Relaxed point defects in Mg5Al2Se4Te4 (I-4m2)

Each is one defect in a periodic cell, named by the atoms that it adds and removes. Nearby atoms may have rearranged, and its site needn't be the most stable one. Unless it was free, the lattice is the bulk crystal's, which may come from another functional.

Mg in place of one Al atom (Al15Mg41Se32Te32, charge -1), relaxed in r2SCAN+rVV10:
120
Lattice="8.7434 8.7434 -11.7354 8.7434 8.7434 11.7354 8.7434 -8.7434 -11.7354" pbc="T T T"
Te 17.487 2.277 -19.089
Al 17.487 4.372 -17.394
Se 15.386 4.372 -16.305
Se 19.589 4.372 -16.306
Te 15.194 -0.005 -16.123
Mg 15.563 2.39 -14.676
Mg 19.413 2.39 -14.678
Mg 15.562 6.354 -14.676
Mg 19.411 6.354 -14.678
Te 13.116 -2.088 -13.218
Te 13.125 2.095 -13.233
Te 13.124 6.648 -13.233
Te 21.848 6.647 -13.232
Se 17.488 2.108 -13.127
Se 17.487 6.634 -13.127
Mg 17.488 4.371 -11.991
Mg 13.124 4.371 -11.717
Mg 21.849 4.371 -11.716
Al 13.121 0.019 -11.54
Al 13.12 8.724 -11.539
Al 21.853 8.723 -11.539
Se 11.023 0.009 -10.422
Se 15.203 0.01 -10.408
Se 11.023 8.735 -10.422
Se 15.202 8.731 -10.407
Se 19.771 8.732 -10.407
Se 23.95 8.735 -10.422
Te 10.821 4.372 -10.261
Te 10.833 -4.371 -10.246
Te 15.314 4.371 -10.175
Te 19.661 4.371 -10.174
Mg 11.143 -1.963 -8.798
Mg 15.084 -1.963 -8.8
Mg 11.148 1.983 -8.799
Mg 15.064 2.004 -8.795
Mg 15.064 6.737 -8.795
Mg 19.911 6.738 -8.794
Mg 11.148 6.76 -8.799
Mg 23.827 6.76 -8.799
Mg 11.142 10.707 -8.798
Mg 15.084 10.705 -8.8
Mg 19.89 10.706 -8.799
Mg 23.831 10.707 -8.799
Te 8.743 -2.277 -7.355
Te 8.744 2.285 -7.351
Te 17.487 2.28 -7.355
Te 8.744 6.458 -7.352
Te 17.487 6.46 -7.356
Te 17.487 11.023 -7.35
Se 13.115 -2.096 -7.178
Se 13.104 2.095 -7.161
Se 13.104 6.646 -7.161
Se 21.871 6.647 -7.16
Se 13.115 10.838 -7.178
Se 21.859 10.838 -7.178
Al 13.106 0.003 -6.064
Al 13.107 8.739 -6.064
Al 21.868 8.74 -6.063
Mg 8.743 0.002 -5.857
Mg 17.486 0.009 -5.866
Mg 8.744 8.741 -5.856
Mg 17.487 8.732 -5.868
Al 8.744 4.372 -5.663
Al 17.487 4.371 -5.68
Al 17.487 13.115 -5.666
Se 15.392 4.372 -4.555
Se 19.581 4.371 -4.555
Se 15.395 13.115 -4.55
Se 6.653 4.372 -4.541
Se 10.835 4.372 -4.541
Se 19.578 13.115 -4.55
Te 6.451 0.005 -4.387
Te 11.036 0.005 -4.388
Te 15.205 -0.002 -4.381
Te 11.037 8.738 -4.389
Te 15.206 8.745 -4.382
Te 19.768 8.745 -4.382
Mg 6.777 2.39 -2.927
Mg 10.71 2.389 -2.928
Mg 15.511 2.399 -2.936
Mg 19.462 2.399 -2.936
Mg 15.511 6.345 -2.936
Mg 19.462 6.345 -2.936
Mg 6.777 6.355 -2.927
Mg 10.71 6.355 -2.927
Mg 15.503 11.141 -2.925
Mg 19.471 11.141 -2.925
Mg 15.502 15.089 -2.925
Mg 19.47 15.089 -2.926
Te 4.373 2.087 -1.482
Te 13.114 2.086 -1.482
Te 13.114 6.656 -1.482
Te 13.106 10.838 -1.497
Se 8.744 2.27 -1.295
Se 17.487 2.277 -1.312
Se 8.744 6.474 -1.295
Se 17.487 6.466 -1.312
Se 17.487 11.023 -1.321
Se 17.486 15.206 -1.322
Al 8.744 4.372 -0.199
Al 17.487 4.372 -0.197
Al 17.487 13.115 -0.199
Mg 4.376 4.371 0.002
Mg 13.111 4.371 0.002
Al 13.11 8.763 0.196
Se 11.029 8.754 1.329
Se 15.208 8.752 1.314
Te 6.656 4.371 1.495
Te 10.831 4.372 1.496
Te 15.397 4.372 1.489
Te 15.409 13.115 1.475
Mg 11.147 6.78 2.936
Mg 15.087 6.78 2.937
Mg 11.167 10.748 2.942
Mg 15.083 10.727 2.937
Te 8.743 6.462 4.385
Se 13.116 6.648 4.558
Se 13.128 10.839 4.576
Al 13.125 8.747 5.672
Te 11.025 8.742 7.354
